Relaxed structures from a DFT study of interstitial Co at the 30° Shockley partial in Si (Fd-3m)

They can include metastable forms and reference structures, such as a clean host or a free molecule. Learned potentials proposed many of the starting structures, and made any amorphous part.

The defect in the perfect supercell (CoSi576, net moment 1 μB), relaxed in r2SCAN:
577
Lattice="20.0042 -18.8602 0 20.0042 18.8602 0 0 0 15.3993" pbc="T T T"
Si 20.004 -16.499 0
Si 22.226 -15.713 0
Si 15.559 -13.355 0
Si 22.226 -13.356 0
Si 17.782 -12.569 0
Si 24.449 -12.571 0
Si 11.113 -10.212 0
Si 17.781 -10.212 0
Si 24.447 -10.213 -0.001
Si 13.336 -9.426 0
Si 20.004 -9.426 0
Si 26.669 -9.424 0.005
Si 13.336 -7.068 0
Si 20.005 -7.069 0
Si 26.673 -7.068 -0.001
Si 8.89 -6.283 0
Si 15.559 -6.283 0
Si 22.227 -6.283 0
Si 8.89 -3.925 0
Si 15.559 -3.925 0
Si 22.227 -3.925 0
Si 35.561 -3.93 -0.001
Si 4.445 -3.139 0
Si 11.113 -3.139 0
Si 17.781 -3.139 0
Si 24.45 -3.14 0
Si 31.113 -3.135 0.005
Si 4.446 -0.781 0
Si 11.113 -0.782 0
Si 17.782 -0.782 0
Si 24.45 -0.782 0
Si 31.117 -0.778 0.002
Si 37.785 -0.784 -0.001
Si -0.001 0.003 0
Si 6.668 0.005 0
Si 13.336 0.003 0.001
Si 20.004 0.004 0
Si 26.672 0.004 0
Si 33.34 0.005 0.001
Si 6.669 2.363 0
Si 13.337 2.36 0.002
Si 20.004 2.362 0
Si 26.672 2.361 0
Si 33.34 2.362 0
Si 15.559 3.148 0
Si 22.227 3.147 0
Si 28.895 3.148 0
Si 35.563 3.148 0
Si 8.892 3.151 0.001
Si 8.896 5.509 0.001
Si 15.558 5.506 -0.001
Si 22.227 5.505 0
Si 28.895 5.505 0
Si 17.78 6.291 -0.001
Si 24.449 6.291 0
Si 31.117 6.291 0
Si 24.449 8.648 -0.001
Si 13.352 9.422 0.032
Si 26.672 9.434 0
Si 13.335 11.792 0
Si 20.004 11.791 -0.001
Si 26.672 11.792 0
Si 22.226 12.577 -0.001
Si 22.226 14.935 -0.001
Si 17.78 15.718 -0.001
Si 18.892 -15.713 1.925
Si 18.893 -13.356 1.925
Si 25.562 -13.355 1.925
Si 14.447 -12.569 1.925
Si 21.115 -12.57 1.925
Si 14.447 -10.212 1.925
Si 21.115 -10.212 1.925
Si 27.785 -10.212 1.925
Si 10.002 -9.426 1.925
Si 16.67 -9.426 1.925
Si 23.338 -9.426 1.925
Si 30.007 -9.423 1.916
Si 10.002 -7.068 1.925
Si 16.67 -7.069 1.925
Si 23.338 -7.069 1.925
Si 29.998 -7.07 1.928
Si 12.225 -6.283 1.925
Si 18.893 -6.283 1.925
Si 25.561 -6.283 1.925
Si 32.217 -6.29 1.921
Si 5.556 -3.925 1.924
Si 12.225 -3.925 1.925
Si 18.893 -3.926 1.925
Si 25.561 -3.926 1.925
Si 32.228 -3.93 1.923
Si 7.779 -3.139 1.925
Si 14.447 -3.14 1.925
Si 21.115 -3.14 1.925
Si 27.784 -3.142 1.922
Si 34.451 -3.142 1.924
Si 1.111 -0.782 1.924
Si 7.779 -0.782 1.925
Si 14.448 -0.782 1.926
Si 21.116 -0.782 1.925
Si 27.784 -0.784 1.924
Si 34.451 -0.784 1.924
Si 3.334 0.004 1.925
Si 10.002 0.004 1.925
Si 16.67 0.004 1.925
Si 23.338 0.004 1.925
Si 30.005 0.006 1.926
Si 36.674 0.003 1.924
Si 3.334 2.361 1.925
Si 10.002 2.362 1.926
Si 16.67 2.361 1.925
Si 23.338 2.361 1.925
Si 30.006 2.363 1.926
Si 36.674 2.361 1.925
Si 5.557 3.148 1.925
Si 12.225 3.148 1.926
Si 18.892 3.148 1.925
Si 25.561 3.147 1.925
Si 32.229 3.148 1.925
Si 12.224 5.506 1.925
Si 18.892 5.506 1.924
Si 25.561 5.505 1.924
Si 32.229 5.505 1.925
Si 7.78 6.291 1.925
Si 14.448 6.284 1.926
Si 21.115 6.291 1.924
Si 27.783 6.291 1.925
Si 14.46 8.641 1.945
Si 21.113 8.648 1.923
Si 27.783 8.648 1.924
Si 16.677 9.435 1.925
Si 23.337 9.434 1.924
Si 16.666 11.792 1.921
Si 23.337 11.791 1.924
Si 18.89 12.577 1.923
Si 25.56 12.578 1.925
Si 18.892 14.935 1.924
Si 21.115 15.721 1.924
Si 20.004 -18.856 3.849
Si 20.004 -16.499 3.85
Si 22.227 -15.713 3.85
Si 15.559 -13.356 3.85
Si 22.227 -13.355 3.85
Si 17.781 -12.57 3.85
Si 24.45 -12.569 3.85
Si 11.113 -10.212 3.85
Si 17.782 -10.212 3.85
Si 24.45 -10.212 3.85
Si 13.336 -9.426 3.85
Si 26.672 -9.426 3.85
Si 13.336 -7.068 3.85
Si 20.004 -7.069 3.85
Si 8.89 -6.282 3.85
Si 22.226 -6.283 3.85
Si 8.89 -3.925 3.85
Si 22.227 -3.925 3.85
Si 28.894 -3.925 3.849
Si 35.562 -3.926 3.849
Si 4.445 -3.139 3.85
Si 11.113 -3.139 3.85
Si 17.782 -3.14 3.85
Si 24.449 -3.139 3.85
Si 31.117 -3.142 3.849
Si 4.445 -0.782 3.85
Si 17.782 -0.783 3.85
Si 24.45 -0.782 3.85
Si 31.118 -0.783 3.849
Si 37.786 -0.782 3.849
Si 6.668 0.004 3.85
Si 20.004 0.004 3.85
Si 26.672 0.003 3.849
Si 33.34 0.003 3.849
Si 6.668 2.362 3.85
Si 20.004 2.361 3.849
Si 26.672 2.361 3.849
Si 33.34 2.361 3.849
Si 22.227 3.147 3.85
Si 35.563 3.147 3.85
Si 22.227 5.505 3.849
Si 28.894 5.506 3.85
Si 17.782 6.291 3.85
Si 24.449 6.291 3.849
Si 31.117 6.291 3.85
Si 11.111 8.649 3.844
Si 24.449 8.648 3.849
Si 26.672 9.434 3.849
Si 13.334 11.792 3.847
Si 20.002 11.792 3.848
Si 26.672 11.792 3.849
Si 15.557 12.577 3.847
Si 22.225 12.577 3.849
Si 22.226 14.935 3.849
Si 17.781 15.72 3.849
Si 20.004 -9.426 3.85
Si 26.67 -7.069 3.851
Si 15.559 -6.283 3.85
Si 28.892 -6.282 3.852
Si 15.559 -3.925 3.85
Si 11.113 -0.782 3.85
Si 13.336 0.004 3.851
Si 13.336 2.362 3.851
Si 8.891 3.148 3.85
Si 15.559 3.146 3.85
Si 28.894 3.148 3.85
Si 8.891 5.505 3.85
Si 15.56 5.504 3.852
Si 11.113 6.292 3.85
Si 17.785 8.648 3.852
Si 13.333 9.435 3.854
Si 20.006 9.434 3.85
Si 18.893 -15.713 5.775
Si 18.893 -13.355 5.775
Si 25.561 -13.355 5.775
Si 14.447 -12.57 5.774
Si 21.116 -12.57 5.775
Si 14.447 -10.212 5.774
Si 21.116 -10.212 5.775
Si 27.783 -10.212 5.775
Si 10.002 -9.426 5.774
Si 16.67 -9.426 5.775
Si 23.339 -9.426 5.775
Si 30.006 -9.426 5.773
Si 10.002 -7.068 5.774
Si 16.67 -7.069 5.775
Si 23.337 -7.069 5.775
Si 30.006 -7.069 5.775
Si 12.225 -6.283 5.775
Si 18.893 -6.283 5.775
Si 25.559 -6.283 5.775
Si 32.229 -6.282 5.776
Si 5.556 -3.925 5.774
Si 12.225 -3.925 5.775
Si 18.893 -3.925 5.775
Si 25.561 -3.925 5.775
Si 32.228 -3.925 5.774
Si 7.779 -3.139 5.775
Si 14.447 -3.139 5.775
Si 21.115 -3.139 5.775
Si 27.783 -3.138 5.774
Si 34.451 -3.14 5.774
Si 1.111 -0.782 5.774
Si 7.779 -0.782 5.775
Si 14.447 -0.782 5.775
Si 21.116 -0.782 5.775
Si 27.783 -0.781 5.774
Si 34.452 -0.782 5.774
Si 3.334 0.004 5.775
Si 10.002 0.004 5.775
Si 16.67 0.003 5.775
Si 23.338 0.004 5.775
Si 30.006 0.003 5.774
Si 36.674 0.004 5.774
Si 3.334 2.362 5.775
Si 10.002 2.362 5.775
Si 16.671 2.36 5.775
Si 23.338 2.362 5.775
Si 30.006 2.361 5.774
Si 36.674 2.361 5.774
Si 5.557 3.147 5.775
Si 12.224 3.149 5.776
Si 18.893 3.147 5.775
Si 25.561 3.147 5.774
Si 32.229 3.147 5.774
Si 12.224 5.506 5.776
Si 18.893 5.504 5.774
Si 25.561 5.505 5.774
Si 32.229 5.505 5.774
Si 7.78 6.291 5.775
Si 14.447 6.29 5.775
Si 21.116 6.291 5.774
Si 27.783 6.291 5.775
Si 14.449 8.647 5.774
Si 21.117 8.648 5.775
Si 27.783 8.649 5.774
Si 16.67 9.435 5.774
Si 23.339 9.434 5.774
Si 16.668 11.792 5.773
Si 23.337 11.792 5.774
Si 18.891 12.577 5.774
Si 25.56 12.578 5.774
Si 18.892 14.935 5.774
Si 21.115 15.721 5.774
Si 20.004 -18.856 7.699
Si 20.004 -16.499 7.7
Si 22.227 -15.713 7.7
Si 15.559 -13.356 7.699
Si 22.227 -13.355 7.7
Si 17.781 -12.57 7.699
Si 24.45 -12.569 7.7
Si 11.113 -10.212 7.699
Si 17.781 -10.212 7.699
Si 24.451 -10.212 7.7
Si 13.336 -9.426 7.699
Si 20.003 -9.426 7.699
Si 26.674 -9.425 7.701
Si 13.336 -7.068 7.7
Si 20.005 -7.069 7.7
Si 26.672 -7.068 7.7
Si 8.89 -6.282 7.699
Si 15.558 -6.283 7.7
Si 22.228 -6.283 7.701
Si 28.893 -6.28 7.697
Si 8.89 -3.925 7.7
Si 15.559 -3.925 7.7
Si 22.227 -3.925 7.7
Si 28.894 -3.923 7.699
Si 35.562 -3.926 7.699
Si 4.445 -3.139 7.699
Si 11.113 -3.139 7.7
Si 17.781 -3.139 7.7
Si 24.45 -3.139 7.7
Si 31.118 -3.14 7.7
Si 4.445 -0.782 7.7
Si 11.113 -0.782 7.7
Si 17.781 -0.781 7.7
Si 24.45 -0.782 7.7
Si 31.118 -0.782 7.699
Si 37.786 -0.782 7.699
Si 6.668 0.004 7.7
Si 13.336 0.005 7.7
Si 20.004 0.004 7.7
Si 26.672 0.004 7.699
Si 33.34 0.003 7.7
Si 6.668 2.362 7.7
Si 13.335 2.363 7.701
Si 20.004 2.361 7.7
Si 26.672 2.362 7.699
Si 33.34 2.361 7.7
Si 8.891 3.148 7.7
Si 15.559 3.145 7.699
Si 22.227 3.147 7.7
Si 28.895 3.148 7.699
Si 35.563 3.147 7.699
Si 8.891 5.505 7.7
Si 15.56 5.502 7.697
Si 22.227 5.505 7.7
Si 28.895 5.505 7.699
Si 11.113 6.292 7.702
Si 17.782 6.29 7.699
Si 24.449 6.291 7.7
Si 31.117 6.291 7.699
Si 11.112 8.65 7.702
Si 17.783 8.647 7.697
Si 24.45 8.648 7.7
Si 13.334 9.437 7.695
Si 20.005 9.434 7.699
Si 26.672 9.434 7.7
Si 13.334 11.793 7.705
Si 20.003 11.792 7.699
Si 26.672 11.792 7.699
Si 15.557 12.577 7.699
Si 22.226 12.577 7.699
Si 22.227 14.935 7.699
Si 17.781 15.721 7.699
Si 18.893 -15.713 9.624
Si 18.893 -13.355 9.624
Si 25.563 -13.354 9.625
Si 14.447 -12.569 9.624
Si 21.115 -12.569 9.624
Si 14.447 -10.212 9.624
Si 21.114 -10.212 9.624
Si 27.788 -10.21 9.626
Si 10.002 -9.426 9.624
Si 16.67 -9.426 9.624
Si 23.337 -9.426 9.623
Si 30.008 -9.413 9.627
Si 10.002 -7.068 9.624
Si 16.67 -7.069 9.625
Si 23.34 -7.068 9.626
Si 30.005 -7.061 9.621
Si 12.224 -6.282 9.625
Si 18.893 -6.283 9.625
Si 25.564 -6.282 9.627
Si 32.226 -6.286 9.634
Si 5.556 -3.925 9.624
Si 12.225 -3.925 9.625
Si 18.893 -3.925 9.625
Si 25.561 -3.925 9.624
Si 32.229 -3.927 9.624
Si 7.779 -3.139 9.624
Si 14.447 -3.139 9.625
Si 21.115 -3.139 9.625
Si 27.784 -3.14 9.625
Si 34.451 -3.141 9.624
Si 1.111 -0.782 9.624
Si 7.779 -0.782 9.625
Si 14.447 -0.782 9.625
Si 21.116 -0.782 9.625
Si 27.784 -0.782 9.624
Si 34.452 -0.783 9.624
Si 3.334 0.004 9.624
Si 10.002 0.004 9.625
Si 16.67 0.005 9.626
Si 23.338 0.004 9.625
Si 30.006 0.005 9.624
Si 36.674 0.004 9.624
Si 3.334 2.362 9.625
Si 10.002 2.362 9.625
Si 16.669 2.363 9.626
Si 23.338 2.361 9.624
Si 30.006 2.362 9.624
Si 36.674 2.361 9.624
Si 5.557 3.148 9.625
Si 12.224 3.149 9.626
Si 18.892 3.148 9.625
Si 25.561 3.147 9.624
Si 32.229 3.148 9.624
Si 12.223 5.508 9.629
Si 18.892 5.505 9.625
Si 25.561 5.505 9.624
Si 32.229 5.505 9.624
Si 7.782 6.292 9.626
Si 14.449 6.284 9.624
Si 21.115 6.291 9.625
Si 27.783 6.291 9.624
Si 14.459 8.639 9.603
Si 21.115 8.648 9.624
Si 27.784 8.648 9.624
Si 16.677 9.436 9.623
Si 23.338 9.434 9.624
Si 16.668 11.792 9.625
Si 23.338 11.791 9.623
Si 18.891 12.577 9.624
Si 25.561 12.578 9.624
Si 18.892 14.935 9.624
Si 21.115 15.721 9.624
Si 20.004 -16.5 11.549
Si 22.226 -15.714 11.549
Si 15.559 -13.355 11.549
Si 22.226 -13.356 11.549
Si 17.781 -12.569 11.549
Si 24.449 -12.57 11.549
Si 11.113 -10.212 11.549
Si 17.781 -10.212 11.549
Si 24.447 -10.213 11.548
Si 13.336 -9.426 11.549
Si 20.004 -9.426 11.549
Si 26.668 -9.424 11.545
Si 13.336 -7.068 11.549
Si 20.004 -7.069 11.549
Si 8.89 -6.283 11.549
Si 15.559 -6.283 11.55
Si 22.227 -6.283 11.55
Si 8.891 -3.925 11.549
Si 15.559 -3.925 11.55
Si 22.227 -3.925 11.549
Si 28.895 -3.927 11.55
Si 35.56 -3.933 11.548
Si 4.445 -3.139 11.549
Si 11.113 -3.139 11.55
Si 17.781 -3.139 11.55
Si 24.45 -3.139 11.549
Si 31.114 -3.135 11.543
Si 4.446 -0.782 11.549
Si 11.114 -0.781 11.55
Si 17.781 -0.782 11.55
Si 24.45 -0.782 11.549
Si 31.118 -0.778 11.549
Si 37.784 -0.784 11.549
Si -0.001 0.003 11.549
Si 6.668 0.005 11.549
Si 13.336 0.004 11.55
Si 20.004 0.004 11.549
Si 26.672 0.004 11.549
Si 33.341 0.005 11.549
Si 6.669 2.363 11.55
Si 20.004 2.362 11.55
Si 26.672 2.361 11.549
Si 33.34 2.362 11.549
Si 22.227 3.147 11.549
Si 28.895 3.148 11.549
Si 35.563 3.148 11.549
Si 22.227 5.505 11.549
Si 28.895 5.505 11.549
Si 24.449 6.291 11.549
Si 31.117 6.291 11.549
Si 11.113 8.647 11.547
Si 24.449 8.648 11.549
Si 13.353 9.42 11.517
Si 20.003 9.434 11.549
Si 26.672 9.434 11.549
Si 20.005 11.791 11.547
Si 26.672 11.792 11.549
Si 22.227 12.577 11.548
Si 22.227 14.935 11.549
Si 17.778 15.717 11.548
Si 26.679 -7.067 11.552
Si 28.906 -6.285 11.552
Si 13.337 2.362 11.55
Si 8.892 3.149 11.55
Si 15.558 3.151 11.552
Si 8.894 5.508 11.55
Si 15.556 5.51 11.555
Si 11.12 6.291 11.562
Si 17.78 6.291 11.55
Si 17.78 8.648 11.551
Si 13.328 11.783 11.561
Si 15.552 12.568 11.552
Si 18.893 -15.712 13.474
Si 18.893 -13.355 13.474
Si 25.559 -13.357 13.474
Si 14.447 -12.569 13.474
Si 21.116 -12.569 13.474
Si 14.447 -10.212 13.474
Si 21.115 -10.212 13.474
Si 27.763 -10.219 13.473
Si 10.002 -9.426 13.474
Si 16.67 -9.426 13.474
Si 23.338 -9.426 13.473
Si 29.976 -9.439 13.474
Si 10.002 -7.068 13.474
Si 16.67 -7.068 13.474
Si 23.339 -7.068 13.474
Si 30.019 -7.075 13.475
Si 12.224 -6.283 13.474
Si 18.893 -6.283 13.474
Si 25.562 -6.283 13.474
Si 32.229 -6.239 13.475
Si 5.556 -3.925 13.474
Si 12.225 -3.925 13.474
Si 18.893 -3.925 13.474
Si 25.561 -3.925 13.474
Si 32.229 -3.896 13.475
Si 7.779 -3.139 13.474
Si 14.447 -3.139 13.475
Si 21.115 -3.139 13.474
Si 27.784 -3.141 13.474
Si 34.458 -3.135 13.473
Si 1.111 -0.783 13.474
Si 7.779 -0.782 13.474
Si 14.447 -0.782 13.475
Si 21.116 -0.782 13.474
Si 27.784 -0.783 13.475
Si 34.453 -0.778 13.475
Si 3.333 0.003 13.474
Si 10.002 0.004 13.475
Si 16.67 0.004 13.475
Si 23.338 0.004 13.474
Si 30.006 0.005 13.475
Si 36.676 0.006 13.474
Si 3.333 2.36 13.474
Si 10.002 2.362 13.475
Si 16.67 2.362 13.475
Si 23.338 2.361 13.474
Si 30.006 2.362 13.474
Si 36.675 2.363 13.474
Si 5.556 3.146 13.475
Si 12.225 3.143 13.476
Si 18.892 3.148 13.475
Si 25.561 3.147 13.474
Si 32.229 3.148 13.474
Si 12.227 5.499 13.481
Si 18.892 5.505 13.474
Si 25.561 5.505 13.474
Si 32.229 5.505 13.474
Si 7.779 6.285 13.475
Si 14.44 6.298 13.479
Si 21.115 6.291 13.474
Si 27.783 6.291 13.474
Si 21.115 8.648 13.473
Si 27.783 8.648 13.474
Si 14.434 8.656 13.474
Si 16.659 9.438 13.47
Si 23.338 9.434 13.474
Co 12.234 10.232 13.471
Si 16.675 11.79 13.468
Si 23.338 11.792 13.474
Si 18.896 12.578 13.472
Si 25.56 12.578 13.474
Si 18.892 14.935 13.473
Si 21.115 15.72 13.474
Si 28.9 -6.292 15.397
Si 28.896 -3.932 15.397
Si 11.12 6.297 15.397
Si 17.776 8.649 15.393
Si 11.119 8.655 15.391
Si 20 9.433 15.396
Si 15.56 12.571 15.387
